Relaxed structures from a DFT study of the ligand transfer O* + Hhfac → O-H* + hfac*, which hands hfac to a top Ni atom (originally bonded to 5 O) on bare NiO(100)

They can include metastable forms and reference structures, such as a clean host or a free molecule. Learned potentials proposed many of the starting structures, and made any amorphous part.

A slab (C5F6H2Ni80O82), relaxed in r2SCAN+rVV10 with the first 64 atoms held:
175
Lattice="11.7531 0 0 2.9383 11.7208 0 0 0 27.5" pbc="T T F"
O 0 0.001 6
O 2.938 0.001 6
O 5.876 0.001 6
O 8.815 0.001 6
Ni 1.469 1.471 6.013
Ni 4.407 1.471 6.012
Ni 7.346 1.471 6.012
Ni 10.284 1.471 6.012
O 2.938 2.932 6
O 5.876 2.932 6
O 8.815 2.932 6
O 11.753 2.932 6
Ni 1.469 4.401 6.013
Ni 4.407 4.401 6.013
Ni 7.346 4.401 6.013
Ni 10.284 4.401 6.013
O 2.938 5.862 6
O 5.876 5.862 6
O 8.815 5.862 6
O 11.753 5.862 6
Ni 4.407 7.331 6.013
Ni 7.346 7.331 6.013
Ni 10.284 7.331 6.013
Ni 13.222 7.331 6.013
O 2.938 8.792 6
O 5.877 8.792 6
O 8.815 8.792 6
O 11.753 8.792 6
Ni 4.407 10.261 6.013
Ni 7.346 10.261 6.013
Ni 10.284 10.261 6.013
Ni 13.222 10.261 6.013
Ni 2.938 2.915 8.049
Ni 5.877 2.915 8.049
Ni 8.815 2.915 8.049
Ni 11.753 2.915 8.049
Ni 2.938 5.845 8.049
Ni 5.877 5.845 8.049
Ni 8.815 5.845 8.049
Ni 11.753 5.845 8.049
Ni 2.938 8.775 8.049
Ni 5.877 8.775 8.049
Ni 8.815 8.775 8.049
Ni 11.753 8.775 8.049
Ni 2.938 11.705 8.049
Ni 5.876 11.705 8.049
Ni 8.815 11.705 8.049
Ni 11.753 11.705 8.049
O 1.469 1.448 8.062
O 4.407 1.448 8.061
O 7.346 1.448 8.061
O 10.284 1.448 8.062
O 1.469 4.378 8.062
O 4.407 4.378 8.062
O 7.346 4.378 8.062
O 10.284 4.378 8.062
O 4.407 7.308 8.062
O 7.346 7.308 8.062
O 10.284 7.308 8.062
O 13.222 7.308 8.062
O 4.407 10.238 8.062
O 7.346 10.238 8.062
O 10.284 10.238 8.062
O 13.222 10.238 8.062
Ni 1.469 1.442 10.131
Ni 4.404 1.439 10.139
Ni 7.349 1.438 10.136
Ni 10.285 1.442 10.131
O 2.942 2.906 10.134
O 5.876 2.906 10.137
O 8.809 2.907 10.131
O 11.753 2.907 10.128
Ni 1.469 4.37 10.129
Ni 4.405 4.374 10.129
Ni 7.348 4.375 10.138
Ni 10.284 4.371 10.131
O 2.94 5.835 10.127
O 5.877 5.833 10.133
O 8.813 5.835 10.132
O 11.753 5.837 10.128
Ni 4.409 7.302 10.129
Ni 7.345 7.302 10.131
Ni 10.283 7.301 10.129
Ni 13.221 7.303 10.127
O 2.939 8.766 10.128
O 5.876 8.766 10.129
O 8.814 8.767 10.129
O 11.754 8.766 10.127
Ni 4.408 10.232 10.13
Ni 7.345 10.231 10.131
Ni 10.284 10.231 10.13
Ni 13.223 10.232 10.128
O 2.94 11.697 10.129
O 5.88 11.7 10.133
O 8.814 11.702 10.134
O 11.751 11.699 10.131
O 1.471 1.436 12.198
O 4.416 1.448 12.239
O 7.333 1.444 12.236
O 10.288 1.429 12.195
Ni 2.938 2.896 12.221
Ni 5.88 2.891 12.174
Ni 8.814 2.897 12.212
Ni 11.753 2.9 12.208
O 1.472 4.37 12.194
O 4.42 4.354 12.205
O 7.33 4.356 12.238
O 10.286 4.369 12.2
Ni 2.932 5.835 12.2
Ni 5.879 5.83 12.22
Ni 8.814 5.828 12.213
Ni 11.751 5.83 12.21
O 4.404 7.293 12.197
O 7.343 7.293 12.198
O 10.284 7.295 12.193
O 13.223 7.296 12.193
Ni 2.939 8.759 12.208
Ni 5.876 8.759 12.211
Ni 8.814 8.758 12.207
Ni 11.754 8.758 12.208
O 4.409 10.225 12.195
O 7.34 10.222 12.2
O 10.29 10.22 12.194
O 13.226 10.222 12.192
Ni 2.941 11.688 12.21
Ni 5.877 11.689 12.213
Ni 8.814 11.684 12.21
Ni 11.757 11.685 12.208
Ni 1.463 1.418 14.25
O 8.827 2.875 14.228
O 11.761 2.887 14.246
Ni 1.45 4.349 14.247
Ni 4.332 4.423 14.233
O 8.827 5.837 14.248
Ni 4.405 7.295 14.25
Ni 7.343 7.287 14.25
Ni 10.285 7.281 14.247
Ni 13.211 7.285 14.246
O 8.811 8.736 14.243
Ni 4.405 10.205 14.249
Ni 13.232 10.198 14.244
O 11.786 11.644 14.242
O 5.854 11.665 14.249
O 8.825 11.658 14.225
Ni 7.416 1.345 14.315
Ni 4.355 1.368 14.332
Ni 10.304 1.416 14.253
O 2.931 2.904 14.261
Ni 10.287 4.35 14.261
Ni 7.393 4.408 14.333
O 2.914 5.837 14.251
O 5.858 5.825 14.263
O 11.751 5.82 14.257
O 2.938 8.745 14.257
O 5.873 8.745 14.258
O 11.757 8.739 14.256
Ni 7.345 10.203 14.26
Ni 10.285 10.188 14.253
O 2.946 11.671 14.256
O 5.837 2.92 14.372
H 5.822 2.966 15.352
O 5 1.569 16.446
O 7.18 3.759 16.441
C 6.036 0.931 16.706
C 7.379 1.382 16.743
F 10.11 1.905 16.709
C 7.824 2.726 16.706
F 9.827 4.065 16.663
F 9.806 10.368 16.698
F 7.644 10.643 16.664
H 8.121 0.644 17.019
C 9.303 2.915 17.125
C 8.794 11.169 17.122
F 9.39 2.953 18.459
F 8.765 11.078 18.456

A slab (C5F6H2Ni80O82), relaxed in r2SCAN+rVV10 with the first 64 atoms held:
175
Lattice="11.7531 0 0 2.9383 11.7208 0 0 0 27.5" pbc="T T F"
O 0 0.001 6
O 2.938 0.001 6
O 5.876 0.001 6
O 8.815 0.001 6
Ni 1.469 1.471 6.013
Ni 4.407 1.471 6.012
Ni 7.346 1.471 6.012
Ni 10.284 1.471 6.012
O 2.938 2.932 6
O 5.876 2.932 6
O 8.815 2.932 6
O 11.753 2.932 6
Ni 1.469 4.401 6.013
Ni 4.407 4.401 6.013
Ni 7.346 4.401 6.013
Ni 10.284 4.401 6.013
O 2.938 5.862 6
O 5.876 5.862 6
O 8.815 5.862 6
O 11.753 5.862 6
Ni 4.407 7.331 6.013
Ni 7.346 7.331 6.013
Ni 10.284 7.331 6.013
Ni 13.222 7.331 6.013
O 2.938 8.792 6
O 5.877 8.792 6
O 8.815 8.792 6
O 11.753 8.792 6
Ni 4.407 10.261 6.013
Ni 7.346 10.261 6.013
Ni 10.284 10.261 6.013
Ni 13.222 10.261 6.013
Ni 2.938 2.915 8.049
Ni 5.877 2.915 8.049
Ni 8.815 2.915 8.049
Ni 11.753 2.915 8.049
Ni 2.938 5.845 8.049
Ni 5.877 5.845 8.049
Ni 8.815 5.845 8.049
Ni 11.753 5.845 8.049
Ni 2.938 8.775 8.049
Ni 5.877 8.775 8.049
Ni 8.815 8.775 8.049
Ni 11.753 8.775 8.049
Ni 2.938 11.705 8.049
Ni 5.876 11.705 8.049
Ni 8.815 11.705 8.049
Ni 11.753 11.705 8.049
O 1.469 1.448 8.062
O 4.407 1.448 8.061
O 7.346 1.448 8.061
O 10.284 1.448 8.062
O 1.469 4.378 8.062
O 4.407 4.378 8.062
O 7.346 4.378 8.062
O 10.284 4.378 8.062
O 4.407 7.308 8.062
O 7.346 7.308 8.062
O 10.284 7.308 8.062
O 13.222 7.308 8.062
O 4.407 10.238 8.062
O 7.346 10.238 8.062
O 10.284 10.238 8.062
O 13.222 10.238 8.062
Ni 1.468 1.44 10.131
Ni 4.407 1.441 10.131
Ni 7.346 1.44 10.13
Ni 10.285 1.44 10.131
O 2.938 2.906 10.131
O 5.876 2.906 10.13
O 8.815 2.906 10.128
O 11.754 2.906 10.13
Ni 1.469 4.372 10.13
Ni 4.407 4.371 10.13
Ni 7.345 4.372 10.128
Ni 10.285 4.372 10.129
O 2.938 5.836 10.13
O 5.876 5.837 10.129
O 8.816 5.836 10.128
O 11.753 5.837 10.13
Ni 4.406 7.302 10.129
Ni 7.347 7.301 10.128
Ni 10.285 7.303 10.13
Ni 13.222 7.303 10.131
O 2.937 8.769 10.135
O 5.877 8.768 10.127
O 8.816 8.767 10.13
O 11.755 8.769 10.133
Ni 4.407 10.232 10.133
Ni 7.346 10.233 10.13
Ni 10.284 10.233 10.132
Ni 13.222 10.232 10.139
O 2.937 11.695 10.134
O 5.876 11.697 10.132
O 8.815 11.697 10.131
O 11.755 11.696 10.133
O 1.469 1.437 12.199
O 4.406 1.436 12.202
O 7.344 1.436 12.197
O 10.287 1.437 12.2
Ni 2.938 2.898 12.213
Ni 5.875 2.898 12.211
Ni 8.813 2.899 12.205
Ni 11.753 2.899 12.211
O 1.468 4.365 12.199
O 4.406 4.365 12.199
O 7.343 4.367 12.195
O 10.285 4.367 12.197
Ni 2.938 5.828 12.211
Ni 5.877 5.828 12.209
Ni 8.816 5.827 12.209
Ni 11.753 5.829 12.211
O 4.405 7.293 12.195
O 7.351 7.291 12.192
O 10.284 7.294 12.198
O 13.222 7.294 12.199
Ni 2.936 8.76 12.219
Ni 5.881 8.755 12.202
Ni 8.816 8.759 12.212
Ni 11.754 8.761 12.216
O 4.409 10.225 12.206
O 7.348 10.228 12.2
O 10.282 10.227 12.203
O 13.223 10.223 12.231
Ni 2.936 11.685 12.221
Ni 5.877 11.689 12.214
Ni 8.815 11.689 12.214
Ni 11.755 11.687 12.217
Ni 1.465 1.42 14.242
Ni 7.34 1.417 14.246
Ni 10.273 1.433 14.247
O 8.806 2.895 14.243
Ni 1.468 4.346 14.248
Ni 4.406 4.342 14.247
Ni 7.344 4.346 14.244
Ni 10.281 4.349 14.246
Ni 4.415 7.266 14.24
Ni 7.35 7.272 14.242
Ni 10.283 7.276 14.248
Ni 13.219 7.272 14.246
O 5.894 8.726 14.232
Ni 4.406 1.415 14.252
O 2.935 2.884 14.265
O 5.874 2.884 14.263
O 11.751 2.891 14.265
O 2.937 5.811 14.263
O 5.877 5.81 14.259
O 8.816 5.814 14.261
O 11.753 5.813 14.262
O 2.941 8.726 14.271
O 8.817 8.744 14.262
O 11.744 8.735 14.257
Ni 4.429 10.191 14.252
Ni 7.348 10.202 14.251
Ni 10.283 10.207 14.252
Ni 13.204 10.204 14.312
O 2.94 11.688 14.259
O 5.876 11.68 14.264
O 8.812 11.676 14.266
O 11.745 11.687 14.255
H 3.277 9.682 16.335
O 4.26 9.867 16.489
O 13.494 10.273 16.494
F 9.688 1.672 16.744
F 6.675 10.605 16.977
C 4.347 11.007 17.146
C 13.728 11.332 17.107
F 3.084 0.949 17.18
F 11.379 11.686 17.255
C 0.334 0.047 17.492
C 9.616 0.532 17.472
C 5.764 11.403 17.532
H 0.47 0.97 18.037
F 9.688 0.89 18.765
F 5.906 11.322 18.867

A slab (C5F6H2Ni80O82), relaxed in r2SCAN+rVV10 with the first 64 atoms held:
175
Lattice="11.7531 0 0 2.9383 11.7208 0 0 0 27.5" pbc="T T F"
O 0 0.001 6
O 2.938 0.001 6
O 5.876 0.001 6
O 8.815 0.001 6
Ni 1.469 1.471 6.013
Ni 4.407 1.471 6.012
Ni 7.346 1.471 6.012
Ni 10.284 1.471 6.012
O 2.938 2.932 6
O 5.876 2.932 6
O 8.815 2.932 6
O 11.753 2.932 6
Ni 1.469 4.401 6.013
Ni 4.407 4.401 6.013
Ni 7.346 4.401 6.013
Ni 10.284 4.401 6.013
O 2.938 5.862 6
O 5.876 5.862 6
O 8.815 5.862 6
O 11.753 5.862 6
Ni 4.407 7.331 6.013
Ni 7.346 7.331 6.013
Ni 10.284 7.331 6.013
Ni 13.222 7.331 6.013
O 2.938 8.792 6
O 5.877 8.792 6
O 8.815 8.792 6
O 11.753 8.792 6
Ni 4.407 10.261 6.013
Ni 7.346 10.261 6.013
Ni 10.284 10.261 6.013
Ni 13.222 10.261 6.013
Ni 2.938 2.915 8.049
Ni 5.877 2.915 8.049
Ni 8.815 2.915 8.049
Ni 11.753 2.915 8.049
Ni 2.938 5.845 8.049
Ni 5.877 5.845 8.049
Ni 8.815 5.845 8.049
Ni 11.753 5.845 8.049
Ni 2.938 8.775 8.049
Ni 5.877 8.775 8.049
Ni 8.815 8.775 8.049
Ni 11.753 8.775 8.049
Ni 2.938 11.705 8.049
Ni 5.876 11.705 8.049
Ni 8.815 11.705 8.049
Ni 11.753 11.705 8.049
O 1.469 1.448 8.062
O 4.407 1.448 8.061
O 7.346 1.448 8.061
O 10.284 1.448 8.062
O 1.469 4.378 8.062
O 4.407 4.378 8.062
O 7.346 4.378 8.062
O 10.284 4.378 8.062
O 4.407 7.308 8.062
O 7.346 7.308 8.062
O 10.284 7.308 8.062
O 13.222 7.308 8.062
O 4.407 10.238 8.062
O 7.346 10.238 8.062
O 10.284 10.238 8.062
O 13.222 10.238 8.062
Ni 1.467 1.44 10.127
Ni 4.408 1.44 10.129
Ni 7.346 1.441 10.13
Ni 10.284 1.442 10.13
O 2.938 2.907 10.128
O 5.875 2.911 10.131
O 8.811 2.909 10.132
O 11.752 2.906 10.127
Ni 1.468 4.373 10.13
Ni 4.405 4.369 10.127
Ni 7.348 4.369 10.137
Ni 10.284 4.372 10.132
O 2.944 5.837 10.132
O 5.88 5.84 10.135
O 8.811 5.837 10.134
O 11.754 5.836 10.128
Ni 4.405 7.304 10.139
Ni 7.349 7.305 10.138
Ni 10.284 7.302 10.132
Ni 13.222 7.302 10.131
O 2.939 8.764 10.132
O 5.876 8.762 10.135
O 8.811 8.765 10.132
O 11.752 8.767 10.128
Ni 4.407 10.231 10.132
Ni 7.346 10.232 10.132
Ni 10.284 10.232 10.129
Ni 13.223 10.232 10.13
O 2.939 11.697 10.127
O 5.878 11.696 10.127
O 8.817 11.697 10.129
O 11.755 11.698 10.128
O 1.466 1.434 12.192
O 4.404 1.437 12.195
O 7.346 1.436 12.198
O 10.284 1.434 12.195
Ni 2.931 2.891 12.201
Ni 5.879 2.895 12.216
Ni 8.815 2.899 12.212
Ni 11.751 2.897 12.21
O 1.472 4.36 12.194
O 4.42 4.378 12.201
O 7.329 4.371 12.235
O 10.286 4.361 12.2
Ni 2.937 5.832 12.219
Ni 5.879 5.826 12.176
Ni 8.815 5.827 12.214
Ni 11.753 5.828 12.208
O 4.417 7.277 12.239
O 7.333 7.279 12.241
O 10.288 7.3 12.198
O 13.223 7.296 12.197
Ni 2.939 8.758 12.214
Ni 5.876 8.757 12.216
Ni 8.819 8.762 12.211
Ni 11.756 8.761 12.211
O 4.403 10.225 12.202
O 7.352 10.228 12.199
O 10.287 10.23 12.195
O 13.222 10.227 12.196
Ni 2.936 11.688 12.21
Ni 5.874 11.686 12.208
Ni 8.817 11.691 12.21
Ni 11.755 11.691 12.209
Ni 1.457 1.406 14.245
Ni 4.404 1.402 14.246
Ni 10.286 1.412 14.249
O 2.914 2.863 14.25
O 8.827 2.864 14.248
Ni 1.451 4.343 14.248
Ni 4.335 4.272 14.226
O 8.827 5.825 14.231
O 11.761 5.811 14.246
Ni 13.217 7.272 14.249
O 2.917 8.756 14.249
O 5.886 8.765 14.232
O 8.848 8.777 14.245
Ni 10.296 10.217 14.244
Ni 13.219 10.21 14.249
O 5.869 11.683 14.247
Ni 7.345 1.413 14.25
O 5.858 2.877 14.258
O 11.752 2.878 14.259
Ni 7.393 4.295 14.326
Ni 10.288 4.345 14.261
O 2.932 5.796 14.259
Ni 4.356 7.333 14.335
Ni 10.305 7.279 14.254
Ni 7.413 7.357 14.323
O 11.761 8.749 14.258
Ni 4.404 10.215 14.263
Ni 7.348 10.23 14.255
O 2.933 11.674 14.259
O 8.821 11.683 14.259
O 11.755 11.678 14.258
O 5.838 5.784 14.376
H 5.817 5.737 15.356
O 7.181 4.945 16.449
O 5.002 7.134 16.451
F 9.829 4.638 16.669
C 7.826 5.977 16.707
F 10.113 6.798 16.708
C 7.383 7.324 16.736
C 6.038 7.773 16.706
F 4.709 9.783 16.668
F 6.87 10.058 16.7
H 8.125 8.062 17.009
C 9.306 5.79 17.127
C 5.86 9.255 17.123
F 9.392 5.757 18.461
F 5.832 9.345 18.458

A slab (C5F6H2Ni80O82), relaxed in r2SCAN+rVV10 with the first 64 atoms held:
175
Lattice="11.7531 0 0 2.9383 11.7208 0 0 0 27.5" pbc="T T F"
O 0 0.001 6
O 2.938 0.001 6
O 5.876 0.001 6
O 8.815 0.001 6
Ni 1.469 1.471 6.013
Ni 4.407 1.471 6.012
Ni 7.346 1.471 6.012
Ni 10.284 1.471 6.012
O 2.938 2.932 6
O 5.876 2.932 6
O 8.815 2.932 6
O 11.753 2.932 6
Ni 1.469 4.401 6.013
Ni 4.407 4.401 6.013
Ni 7.346 4.401 6.013
Ni 10.284 4.401 6.013
O 2.938 5.862 6
O 5.876 5.862 6
O 8.815 5.862 6
O 11.753 5.862 6
Ni 4.407 7.331 6.013
Ni 7.346 7.331 6.013
Ni 10.284 7.331 6.013
Ni 13.222 7.331 6.013
O 2.938 8.792 6
O 5.877 8.792 6
O 8.815 8.792 6
O 11.753 8.792 6
Ni 4.407 10.261 6.013
Ni 7.346 10.261 6.013
Ni 10.284 10.261 6.013
Ni 13.222 10.261 6.013
Ni 2.938 2.915 8.049
Ni 5.877 2.915 8.049
Ni 8.815 2.915 8.049
Ni 11.753 2.915 8.049
Ni 2.938 5.845 8.049
Ni 5.877 5.845 8.049
Ni 8.815 5.845 8.049
Ni 11.753 5.845 8.049
Ni 2.938 8.775 8.049
Ni 5.877 8.775 8.049
Ni 8.815 8.775 8.049
Ni 11.753 8.775 8.049
Ni 2.938 11.705 8.049
Ni 5.876 11.705 8.049
Ni 8.815 11.705 8.049
Ni 11.753 11.705 8.049
O 1.469 1.448 8.062
O 4.407 1.448 8.061
O 7.346 1.448 8.061
O 10.284 1.448 8.062
O 1.469 4.378 8.062
O 4.407 4.378 8.062
O 7.346 4.378 8.062
O 10.284 4.378 8.062
O 4.407 7.308 8.062
O 7.346 7.308 8.062
O 10.284 7.308 8.062
O 13.222 7.308 8.062
O 4.407 10.238 8.062
O 7.346 10.238 8.062
O 10.284 10.238 8.062
O 13.222 10.238 8.062
Ni 1.468 1.443 10.129
Ni 4.409 1.443 10.127
Ni 7.346 1.44 10.13
Ni 10.284 1.441 10.131
O 2.938 2.906 10.128
O 5.879 2.907 10.127
O 8.816 2.905 10.128
O 11.752 2.905 10.128
Ni 1.469 4.37 10.13
Ni 4.408 4.371 10.131
Ni 7.346 4.372 10.129
Ni 10.283 4.371 10.129
O 2.938 5.843 10.133
O 5.874 5.84 10.134
O 8.814 5.836 10.128
O 11.755 5.838 10.132
Ni 4.41 7.299 10.138
Ni 7.345 7.302 10.131
Ni 10.283 7.302 10.131
Ni 13.219 7.299 10.137
O 2.937 8.767 10.136
O 5.872 8.767 10.133
O 8.815 8.766 10.128
O 11.759 8.766 10.134
Ni 4.409 10.234 10.128
Ni 7.346 10.231 10.129
Ni 10.284 10.231 10.132
Ni 13.22 10.235 10.138
O 2.938 11.693 10.133
O 5.874 11.695 10.128
O 8.814 11.696 10.127
O 11.756 11.695 10.133
O 1.471 1.432 12.194
O 4.412 1.435 12.191
O 7.348 1.436 12.195
O 10.284 1.432 12.2
Ni 2.941 2.9 12.207
Ni 5.879 2.9 12.209
Ni 8.813 2.897 12.21
Ni 11.751 2.896 12.21
O 1.461 4.36 12.194
O 4.413 4.363 12.199
O 7.346 4.365 12.194
O 10.279 4.36 12.192
Ni 2.939 5.824 12.21
Ni 5.876 5.829 12.213
Ni 8.813 5.827 12.211
Ni 11.749 5.824 12.209
O 4.399 7.31 12.237
O 7.345 7.297 12.198
O 10.28 7.289 12.196
O 13.237 7.306 12.237
Ni 2.936 8.752 12.177
Ni 5.877 8.757 12.221
Ni 8.815 8.76 12.208
Ni 11.753 8.757 12.214
O 4.393 10.214 12.204
O 7.343 10.231 12.194
O 10.282 10.229 12.201
O 13.239 10.215 12.239
Ni 2.936 11.69 12.22
Ni 5.884 11.697 12.199
Ni 8.818 11.691 12.21
Ni 11.753 11.687 12.215
Ni 1.474 1.434 14.248
Ni 4.42 1.428 14.245
Ni 7.344 1.422 14.25
O 2.945 2.878 14.244
Ni 7.349 4.342 14.25
Ni 10.273 4.337 14.245
O 2.928 5.799 14.226
O 5.899 5.804 14.248
O 11.72 5.783 14.242
O 8.807 8.748 14.246
O 11.74 8.734 14.229
Ni 7.365 10.21 14.247
Ni 4.482 10.283 14.234
O 5.901 11.697 14.248
O 11.741 11.697 14.25
Ni 10.286 1.423 14.252
O 5.883 2.885 14.256
O 8.814 2.883 14.258
O 11.747 2.878 14.257
Ni 1.468 4.33 14.253
Ni 4.41 4.344 14.26
O 8.807 5.81 14.257
Ni 4.459 7.229 14.332
Ni 13.153 7.207 14.315
Ni 7.352 7.278 14.25
Ni 10.263 7.276 14.254
O 5.883 8.765 14.26
Ni 10.28 10.21 14.263
Ni 13.176 10.268 14.335
O 2.958 11.684 14.262
O 8.817 11.681 14.258
O 2.977 8.782 14.376
H 2.996 8.822 15.357
O 13.385 9.621 16.445
O 3.809 7.431 16.451
F 1.941 4.509 16.698
F 4.101 4.784 16.669
C 2.772 6.793 16.709
C 13.181 7.243 16.741
F 10.452 7.77 16.713
C 12.739 8.589 16.707
F 10.736 9.929 16.661
H 12.439 6.505 17.014
C 2.951 5.311 17.125
C 11.259 8.779 17.126
F 2.977 5.219 18.459
F 11.173 8.821 18.461

A slab (C5F6H2Ni80O82), relaxed in r2SCAN+rVV10 with the first 64 atoms held:
175
Lattice="11.7531 0 0 2.9383 11.7208 0 0 0 27.5" pbc="T T F"
O 0 0.001 6
O 2.938 0.001 6
O 5.876 0.001 6
O 8.815 0.001 6
Ni 1.469 1.471 6.013
Ni 4.407 1.471 6.012
Ni 7.346 1.471 6.012
Ni 10.284 1.471 6.012
O 2.938 2.932 6
O 5.876 2.932 6
O 8.815 2.932 6
O 11.753 2.932 6
Ni 1.469 4.401 6.013
Ni 4.407 4.401 6.013
Ni 7.346 4.401 6.013
Ni 10.284 4.401 6.013
O 2.938 5.862 6
O 5.876 5.862 6
O 8.815 5.862 6
O 11.753 5.862 6
Ni 4.407 7.331 6.013
Ni 7.346 7.331 6.013
Ni 10.284 7.331 6.013
Ni 13.222 7.331 6.013
O 2.938 8.792 6
O 5.877 8.792 6
O 8.815 8.792 6
O 11.753 8.792 6
Ni 4.407 10.261 6.013
Ni 7.346 10.261 6.013
Ni 10.284 10.261 6.013
Ni 13.222 10.261 6.013
Ni 2.938 2.915 8.049
Ni 5.877 2.915 8.049
Ni 8.815 2.915 8.049
Ni 11.753 2.915 8.049
Ni 2.938 5.845 8.049
Ni 5.877 5.845 8.049
Ni 8.815 5.845 8.049
Ni 11.753 5.845 8.049
Ni 2.938 8.775 8.049
Ni 5.877 8.775 8.049
Ni 8.815 8.775 8.049
Ni 11.753 8.775 8.049
Ni 2.938 11.705 8.049
Ni 5.876 11.705 8.049
Ni 8.815 11.705 8.049
Ni 11.753 11.705 8.049
O 1.469 1.448 8.062
O 4.407 1.448 8.061
O 7.346 1.448 8.061
O 10.284 1.448 8.062
O 1.469 4.378 8.062
O 4.407 4.378 8.062
O 7.346 4.378 8.062
O 10.284 4.378 8.062
O 4.407 7.308 8.062
O 7.346 7.308 8.062
O 10.284 7.308 8.062
O 13.222 7.308 8.062
O 4.407 10.238 8.062
O 7.346 10.238 8.062
O 10.284 10.238 8.062
O 13.222 10.238 8.062
Ni 1.468 1.441 10.131
Ni 4.407 1.442 10.128
Ni 7.345 1.442 10.128
Ni 10.285 1.441 10.129
O 2.937 2.907 10.129
O 5.878 2.907 10.127
O 8.817 2.905 10.126
O 11.753 2.905 10.128
Ni 1.469 4.37 10.129
Ni 4.406 4.37 10.13
Ni 7.346 4.372 10.128
Ni 10.284 4.372 10.128
O 2.937 5.842 10.132
O 5.872 5.839 10.13
O 8.815 5.838 10.126
O 11.756 5.84 10.133
Ni 4.41 7.299 10.138
Ni 7.346 7.304 10.132
Ni 10.284 7.304 10.131
Ni 13.221 7.301 10.133
O 2.939 8.769 10.139
O 5.872 8.765 10.136
O 8.816 8.767 10.129
O 11.76 8.768 10.134
Ni 4.41 10.235 10.139
Ni 7.345 10.23 10.132
Ni 10.284 10.23 10.13
Ni 13.222 10.233 10.135
O 2.935 11.692 10.134
O 5.872 11.694 10.131
O 8.815 11.696 10.126
O 11.755 11.694 10.132
O 1.468 1.436 12.199
O 4.41 1.44 12.191
O 7.349 1.436 12.193
O 10.278 1.433 12.194
Ni 2.938 2.897 12.211
Ni 5.877 2.901 12.209
Ni 8.814 2.899 12.208
Ni 11.751 2.896 12.21
O 1.46 4.364 12.192
O 4.406 4.362 12.197
O 7.348 4.361 12.19
O 10.285 4.364 12.193
Ni 2.937 5.822 12.212
Ni 5.878 5.827 12.204
Ni 8.815 5.828 12.207
Ni 11.75 5.826 12.207
O 4.387 7.306 12.241
O 7.35 7.294 12.197
O 10.289 7.297 12.198
O 13.242 7.321 12.224
Ni 2.954 8.754 12.184
Ni 5.875 8.758 12.226
Ni 8.812 8.759 12.212
Ni 11.752 8.759 12.222
O 4.387 10.209 12.244
O 7.349 10.226 12.197
O 10.288 10.226 12.197
O 13.243 10.2 12.228
Ni 2.938 11.69 12.22
Ni 5.878 11.689 12.207
Ni 8.814 11.691 12.206
Ni 11.751 11.69 12.206
Ni 4.414 1.424 14.248
Ni 7.337 1.424 14.245
Ni 10.28 1.431 14.246
Ni 1.467 4.328 14.245
Ni 7.35 4.343 14.248
Ni 10.276 4.34 14.246
O 2.909 5.791 14.233
O 5.902 5.785 14.222
O 8.82 5.81 14.246
Ni 10.265 7.275 14.249
O 5.894 8.744 14.238
Ni 10.265 10.207 14.248
O 5.903 11.706 14.223
O 8.822 11.682 14.243
O 14.665 11.694 14.247
Ni 1.469 1.421 14.256
O 2.94 2.882 14.256
O 5.877 2.885 14.255
O 8.812 2.883 14.257
O 11.75 2.885 14.258
Ni 4.406 4.342 14.256
O 11.734 5.803 14.252
Ni 4.449 7.202 14.326
Ni 13.161 7.213 14.264
Ni 7.352 7.271 14.254
O 8.814 8.745 14.259
O 11.74 8.746 14.273
Ni 7.354 10.216 14.257
Ni 4.454 10.287 14.336
Ni 13.16 10.268 14.272
O 11.734 11.686 14.252
O 2.823 8.743 14.524
H 3.086 8.743 15.467
O 4.301 7.286 16.358
O 4.336 10.13 16.367
F 7.353 11.103 16.789
F 7.29 6.213 16.863
C 5.283 7.469 17.11
C 5.321 9.913 17.108
F 2.644 0.568 17.208
F 5.464 5.086 17.191
C 6.093 6.216 17.51
C 6.183 11.135 17.489
C 5.788 8.684 17.58
H 6.636 8.672 18.25
F 6.364 6.188 18.823
F 6.514 11.14 18.787
